Relaxed surfaces of CoNi3Si8 (Pm-3m)

Miller indices refer to the conventional cell with roughly a = 5.4 Å. A slab's termination, or an adsorbate's site, needn't be the most stable one. Unless it was free, the lattice is the bulk crystal's, which may come from another functional.

A (111) slab (3 Co, 9 Ni and 24 Si atoms), relaxed in RPBE:
36
Lattice="7.701 0 0 3.8505 6.6693 0 0 0 21.9182" pbc="T T F"
Si 0 0 7.13
Si 5.804 3.351 7.163
Si 9.598 3.351 7.163
Si 7.701 6.636 7.163
Ni 1.926 1.112 7.818
Ni 5.776 1.112 7.818
Ni 3.851 4.446 7.818
Co 7.701 4.446 7.845
Si 3.851 2.223 8.602
Si 7.701 2.233 8.585
Si 5.785 5.553 8.585
Si 9.617 5.553 8.585
Si 7.701 4.446 10.135
Si 1.946 1.123 10.168
Si 5.756 1.123 10.168
Si 3.851 4.423 10.168
Co 3.851 2.223 10.959
Ni 7.701 2.223 10.959
Ni 5.776 5.558 10.959
Ni 9.626 5.558 10.959
Si 0 0 11.784
Si 3.851 0.023 11.751
Si 1.946 3.323 11.751
Si 5.756 3.323 11.751
Si 3.851 2.223 13.317
Si 7.701 2.213 13.334
Si 5.767 5.563 13.334
Si 9.635 5.563 13.334
Co 0 0 14.074
Ni 3.851 0 14.1
Ni 1.926 3.334 14.1
Ni 5.776 3.334 14.1
Si 1.897 1.095 14.755
Si 5.804 1.095 14.755
Si 7.701 4.446 14.788
Si 3.851 4.479 14.755

A (111) slab with H added as an adsorbate (3 Co, 1 H, 9 Ni and 24 Si atoms), relaxed in RPBE with the first 20 atoms held:
37
Lattice="7.701 0 0 3.8505 6.6693 0 0 0 21.9182" pbc="T T F"
Si 0 0 5.88
Si 5.804 3.351 5.913
Si 9.598 3.351 5.913
Si 7.701 6.636 5.913
Ni 1.926 1.112 6.568
Ni 5.776 1.112 6.568
Ni 3.851 4.446 6.568
Co 7.701 4.446 6.595
Si 7.701 2.233 7.335
Si 5.785 5.553 7.335
Si 9.617 5.553 7.335
Si 3.851 2.223 7.352
Si 1.946 1.123 8.918
Si 5.756 1.123 8.918
Si 3.851 4.423 8.918
Si 7.701 4.446 8.885
Co 3.851 2.223 9.709
Ni 7.701 2.223 9.709
Ni 5.776 5.558 9.709
Ni 9.626 5.558 9.709
Si 0 0 10.544
Si 3.851 0.026 10.504
Si 1.948 3.322 10.504
Si 5.753 3.322 10.504
Si 3.851 2.223 12.055
Si 7.701 2.215 12.12
Si 5.768 5.563 12.12
Si 9.634 5.563 12.12
Co 0 0.001 12.826
Ni 3.851 0.012 12.826
Ni 1.935 3.33 12.825
Ni 5.766 3.33 12.825
Si 1.899 1.097 13.544
Si 5.802 1.097 13.544
Si 3.851 4.477 13.544
Si 7.701 4.447 13.624
H 7.701 4.449 15.132

A (111) slab with H added as an adsorbate (3 Co, 1 H, 9 Ni and 24 Si atoms), relaxed in RPBE with the first 20 atoms held:
37
Lattice="7.701 0 0 3.8505 6.6693 0 0 0 21.9182" pbc="T T F"
Si 0 0 5.88
Si 5.804 3.351 5.913
Si 9.598 3.351 5.913
Si 7.701 6.636 5.913
Ni 1.926 1.112 6.568
Ni 5.776 1.112 6.568
Ni 3.851 4.446 6.568
Co 7.701 4.446 6.595
Si 7.701 2.233 7.335
Si 5.785 5.553 7.335
Si 9.617 5.553 7.335
Si 3.851 2.223 7.352
Si 1.946 1.123 8.918
Si 5.756 1.123 8.918
Si 3.851 4.423 8.918
Si 7.701 4.446 8.885
Co 3.851 2.223 9.709
Ni 7.701 2.223 9.709
Ni 5.776 5.558 9.709
Ni 9.626 5.558 9.709
Si 3.851 0.02 10.486
Si 7.701 0.002 10.543
Si 1.945 3.322 10.477
Si 5.756 3.322 10.477
Si 3.851 2.173 12.033
Si 7.701 2.207 12.092
Si 5.765 5.566 12.08
Si 9.638 5.566 12.08
Ni 1.941 3.337 12.825
Ni 5.761 3.336 12.826
Co 7.701 0.016 12.901
Ni 7.701 6.645 12.859
Si 1.931 1.125 13.513
Si 5.771 1.125 13.514
Si 3.851 4.432 13.464
Si 7.701 4.43 13.536
H 3.852 5.858 14.336

A (111) slab with Ni8Si16 beyond the crystal's formula (2 Co, 14 Ni and 32 Si atoms), relaxed in r2SCAN:
48
Lattice="7.5676 0 0 3.7838 6.5538 0 0 0 24.8692" pbc="T T F"
Si 0 0 7.106
Si 3.784 0.006 7.107
Si 1.897 3.274 7.107
Si 5.67 3.274 7.107
Ni 1.891 1.092 7.802
Ni 5.677 1.092 7.802
Ni 3.784 4.37 7.802
Ni 7.568 4.369 7.795
Si 7.568 2.185 8.531
Si 5.676 5.461 8.531
Si 9.46 5.461 8.531
Si 3.784 2.185 8.561
Si 1.913 1.105 10.108
Si 5.654 1.105 10.108
Si 3.784 4.344 10.108
Si 7.568 4.369 10.092
Co 3.784 2.185 10.892
Ni 7.568 2.19 10.871
Ni 5.68 5.459 10.871
Ni 9.455 5.459 10.871
Si 0 0 11.681
Si 3.784 0.02 11.675
Si 1.909 3.267 11.675
Si 5.658 3.267 11.675
Si 3.784 2.185 13.189
Si 7.568 2.164 13.194
Si 5.658 5.472 13.194
Si 9.477 5.472 13.194
Co 0 0 13.977
Ni 5.68 3.28 13.998
Ni 9.455 3.28 13.998
Ni 7.568 6.548 13.998
Si 1.87 1.08 14.762
Si 5.697 1.08 14.762
Si 3.784 4.394 14.762
Si 7.568 4.369 14.778
Si 0 0 16.308
Si 3.784 0 16.338
Si 1.892 3.277 16.338
Si 5.676 3.277 16.338
Ni 1.893 1.093 17.067
Ni 5.675 1.093 17.067
Ni 3.784 4.368 17.067
Ni 7.568 4.369 17.074
Si 3.784 2.185 17.763
Si 7.568 2.178 17.763
Si 5.67 5.465 17.763
Si 9.465 5.465 17.763

A (111) slab with Ni8Si16 beyond the crystal's formula (6 Co, 26 Ni and 64 Si atoms), relaxed in r2SCAN:
96
Lattice="7.5676 0 0 0 13.1075 0 0 0 24.8692" pbc="T T F"
Si 1.887 3.282 7.109
Si 5.681 3.282 7.109
Si 0 6.589 7.15
Si 3.784 6.569 7.107
Si 1.866 9.814 7.148
Si 5.702 9.814 7.148
Si 0 13.093 7.111
Si 3.784 13.099 7.11
Ni 0 2.181 7.793
Ni 3.784 2.186 7.789
Ni 1.895 5.462 7.792
Ni 5.672 5.462 7.792
Co 0 8.743 7.827
Ni 3.784 8.745 7.795
Ni 1.894 12.022 7.797
Ni 5.674 12.022 7.797
Si 1.892 1.096 8.53
Si 5.675 1.096 8.53
Si 3.784 4.374 8.529
Si 1.887 7.653 8.539
Si 5.681 7.653 8.539
Si 0 10.918 8.54
Si 0 4.375 8.554
Si 3.784 10.925 8.56
Si 0 2.213 10.11
Si 3.784 2.188 10.096
Si 1.872 5.458 10.105
Si 5.695 5.458 10.105
Si 0 8.74 10.079
Si 3.784 8.761 10.103
Si 1.91 12.001 10.11
Si 5.657 12.001 10.11
Ni 1.896 1.096 10.869
Ni 5.672 1.096 10.869
Co 0 4.374 10.879
Ni 3.784 4.365 10.87
Ni 1.894 7.646 10.882
Ni 5.674 7.646 10.882
Ni 0 10.924 10.882
Co 3.784 10.921 10.888
Si 0 0.002 11.685
Si 1.871 3.29 11.667
Si 5.696 3.29 11.667
Si 0 6.537 11.666
Si 3.784 6.55 11.691
Si 1.907 9.837 11.667
Si 5.661 9.837 11.667
Si 3.784 13.084 11.668
Si 1.877 1.086 13.202
Si 5.69 1.086 13.202
Si 0 4.373 13.178
Si 3.784 4.386 13.203
Si 1.913 7.633 13.202
Si 5.655 7.633 13.202
Si 0 10.947 13.201
Si 3.784 10.921 13.184
Co 0 0.002 13.981
Ni 3.784 -0.001 13.987
Ni 1.89 3.277 13.988
Ni 5.677 3.277 13.988
Co 3.784 6.549 13.99
Ni 0 6.558 14
Ni 1.888 9.827 14
Ni 5.68 9.827 14
Si 0 2.162 14.766
Si 3.784 2.183 14.791
Si 1.912 5.465 14.765
Si 5.656 5.465 14.765
Si 0 8.735 14.773
Si 3.784 8.71 14.76
Si 1.874 12.029 14.759
Si 5.694 12.029 14.759
Si 3.784 0.005 16.329
Si 1.897 3.27 16.33
Si 5.67 3.27 16.33
Si 0 6.549 16.34
Si 3.784 6.548 16.315
Si 1.891 9.827 16.339
Si 5.676 9.827 16.339
Si 0 13.105 16.309
Co 3.784 2.18 17.042
Ni 0 2.178 17.074
Ni 1.888 5.461 17.077
Ni 5.679 5.461 17.077
Ni 0 8.737 17.08
Ni 3.784 8.742 17.076
Ni 1.89 12.009 17.072
Ni 5.678 12.009 17.072
Si 1.918 1.109 17.721
Si 5.65 1.109 17.721
Si 3.784 4.334 17.72
Si 0 4.354 17.762
Si 1.897 7.64 17.76
Si 5.671 7.64 17.76
Si 0 10.932 17.759
Si 3.784 10.938 17.758

A (111) slab with Si2 beyond the crystal's formula (8 Co, 24 Ni and 66 Si atoms), relaxed in r2SCAN:
98
Lattice="7.5676 0 0 0 13.1075 0 0 0 27.9347" pbc="T T F"
Si 5.681 1.07 7.231
Si 3.868 2.122 8.516
Si 7.461 2.154 8.549
Si 1.855 5.421 8.623
Si 5.695 5.415 8.613
Si 3.778 8.781 8.63
Si 7.559 8.75 8.596
Si 5.637 12.108 8.558
Si 1.913 12.011 8.652
Ni 1.882 1.105 9.31
Ni 3.784 4.34 9.301
Co 7.551 4.347 9.337
Ni 1.883 7.64 9.296
Ni 5.668 7.623 9.283
Co 3.782 10.932 9.342
Ni 7.552 10.941 9.311
Ni 5.654 1.097 9.631
Si 1.871 3.279 10.029
Si 7.561 6.528 10.045
Si 5.663 9.822 10.035
Si 0.008 0.007 10.115
Si 5.678 3.299 10.109
Si 3.775 6.533 10.058
Si 1.892 9.832 10.051
Si 3.749 13.093 10.098
Si 1.885 1.085 11.63
Si 0.006 4.367 11.591
Si 3.792 4.392 11.609
Si 1.909 7.631 11.604
Si 5.658 7.622 11.589
Si 0.009 10.933 11.619
Si 3.793 10.907 11.598
Si 5.696 1.083 11.81
Ni 1.905 3.29 12.393
Ni 0.003 6.551 12.404
Co 3.783 6.554 12.398
Ni 1.898 9.816 12.411
Ni 5.689 9.802 12.388
Ni 5.686 3.311 12.471
Co 0.034 13.089 12.456
Ni 3.765 13.08 12.466
Si 0.031 2.177 13.162
Si 3.774 2.192 13.196
Si 1.912 5.477 13.19
Si 5.657 5.501 13.215
Si 0.006 8.728 13.23
Si 3.791 8.71 13.196
Si 1.876 11.993 13.214
Si 5.703 11.987 13.163
Si 1.907 3.299 14.721
Si 3.778 6.565 14.705
Si 7.56 6.582 14.739
Si 1.872 9.815 14.745
Si 5.695 9.791 14.72
Si 0.01 13.1 14.739
Si 3.753 0.008 14.773
Si 5.648 3.305 14.772
Ni 0.019 2.212 15.469
Co 3.75 2.203 15.478
Ni 1.886 5.476 15.524
Ni 5.663 5.49 15.546
Co 0.001 8.738 15.536
Ni 3.781 8.741 15.531
Ni 1.878 12.002 15.542
Ni 5.666 11.981 15.463
Si 5.656 1.102 16.125
Si 1.899 1.1 16.304
Si 3.775 4.359 16.316
Si 7.558 4.385 16.336
Si 1.874 7.661 16.33
Si 5.693 7.67 16.346
Si 3.777 10.925 16.344
Si 7.559 10.901 16.326
Si 0.035 2.199 17.836
Si 3.776 2.178 17.819
Si 5.674 11.993 17.825
Si 1.891 5.46 17.883
Si 5.688 5.47 17.9
Si 0.009 8.759 17.877
Si 3.791 8.765 17.89
Si 1.912 12.014 17.906
Ni 5.698 1.088 18.304
Ni 1.902 1.079 18.625
Co 0.002 4.36 18.593
Ni 3.799 4.351 18.623
Ni 1.901 7.652 18.639
Co 3.8 10.945 18.598
Ni 0 10.952 18.634
Ni 5.683 7.669 18.652
Si 1.871 3.281 19.283
Si 0.005 6.511 19.304
Si 3.793 6.542 19.339
Si 1.929 9.871 19.311
Si 5.656 9.877 19.321
Si 3.891 0.031 19.385
Si 7.483 0.063 19.419
Si 5.715 3.184 19.376
Si 5.67 1.115 20.703

A (111) slab with Si2 beyond the crystal's formula (4 Co, 12 Ni and 34 Si atoms), relaxed in r2SCAN:
50
Lattice="7.5676 0 0 3.7838 6.5538 0 0 0 27.9347" pbc="T T F"
Si 9.457 5.46 7.228
Si 7.637 4.409 8.533
Si 5.634 1 8.558
Si 1.909 1.102 8.623
Si 3.683 4.379 8.558
Co 3.767 2.175 9.33
Ni 7.557 2.169 9.3
Ni 5.658 5.46 9.3
Ni 9.431 5.445 9.621
Si 5.652 3.263 9.952
Si 3.745 0.019 10.098
Si 1.889 3.234 10.098
Si 11.35 6.553 10.117
Si 3.804 2.196 11.59
Si 7.593 2.166 11.614
Si 5.672 5.493 11.614
Si 9.485 5.476 11.805
Ni 5.708 3.295 12.332
Co 0.04 0.023 12.467
Ni 3.77 0.036 12.474
Ni 1.917 3.247 12.474
Si 1.88 1.085 13.248
Si 5.709 1.125 13.15
Si 3.829 4.382 13.15
Si 7.569 4.37 13.181
Si 5.688 3.284 14.687
Si 9.426 3.244 14.785
Si 7.523 6.541 14.785
Si 11.35 6.553 14.753
Ni 5.651 1.122 15.461
Ni 3.798 4.333 15.461
Co 7.528 4.346 15.467
Ni 1.86 1.074 15.603
Si 9.434 5.447 16.13
Si 3.764 2.173 16.344
Si 7.542 2.203 16.321
Si 5.679 5.43 16.321
Si 5.678 1.135 17.837
Si 3.822 4.35 17.837
Si 7.57 4.37 17.817
Si 1.915 1.106 17.983
Ni 9.488 5.478 18.313
Co 3.8 2.194 18.604
Ni 7.578 2.2 18.635
Ni 5.694 5.463 18.635
Si 5.659 3.267 19.312
Si 9.501 3.369 19.376
Si 7.668 6.544 19.376
Si 11.283 6.514 19.401
Si 9.462 5.463 20.707

A (111) slab with Co3NiSi8 beyond the crystal's formula (6 Co, 10 Ni and 32 Si atoms), relaxed in r2SCAN:
48
Lattice="7.5676 0 0 3.7838 6.5538 0 0 0 24.8692" pbc="T T F"
Si 0.029 0.017 7.14
Si 5.701 3.291 7.141
Si 9.428 3.251 7.171
Si 7.53 6.54 7.171
Co 1.886 1.089 7.85
Ni 5.672 1.091 7.809
Ni 3.781 4.366 7.809
Co 7.565 4.367 7.84
Si 7.573 2.188 8.549
Si 5.682 5.464 8.549
Si 9.447 5.454 8.526
Si 3.769 2.176 8.566
Si 1.913 1.104 10.107
Si 5.661 1.11 10.106
Si 3.792 4.347 10.106
Si 7.568 4.37 10.09
Co 3.792 2.189 10.901
Ni 7.565 2.191 10.905
Ni 5.68 5.456 10.905
Ni 9.466 5.465 10.876
Si 3.789 0.021 11.646
Si 1.913 3.27 11.646
Si 0.004 0.002 11.677
Si 5.66 3.268 11.673
Si 3.78 2.182 13.192
Si 7.563 2.163 13.224
Si 5.655 5.468 13.224
Si 9.476 5.471 13.196
Ni 5.669 3.273 13.994
Ni 9.455 3.282 13.964
Ni 7.57 6.548 13.964
Co 11.343 6.549 13.968
Si 1.871 1.08 14.762
Si 5.691 1.075 14.763
Si 3.776 4.391 14.763
Si 7.567 4.369 14.779
Si 0.015 0.009 16.303
Si 5.688 3.284 16.343
Si 9.454 3.274 16.32
Si 7.562 6.55 16.32
Co 1.898 1.096 17.019
Co 7.571 4.371 17.029
Ni 5.68 1.093 17.061
Ni 3.787 4.372 17.061
Si 3.755 2.168 17.729
Si 7.606 2.199 17.699
Si 9.435 5.447 17.728
Si 5.707 5.487 17.699
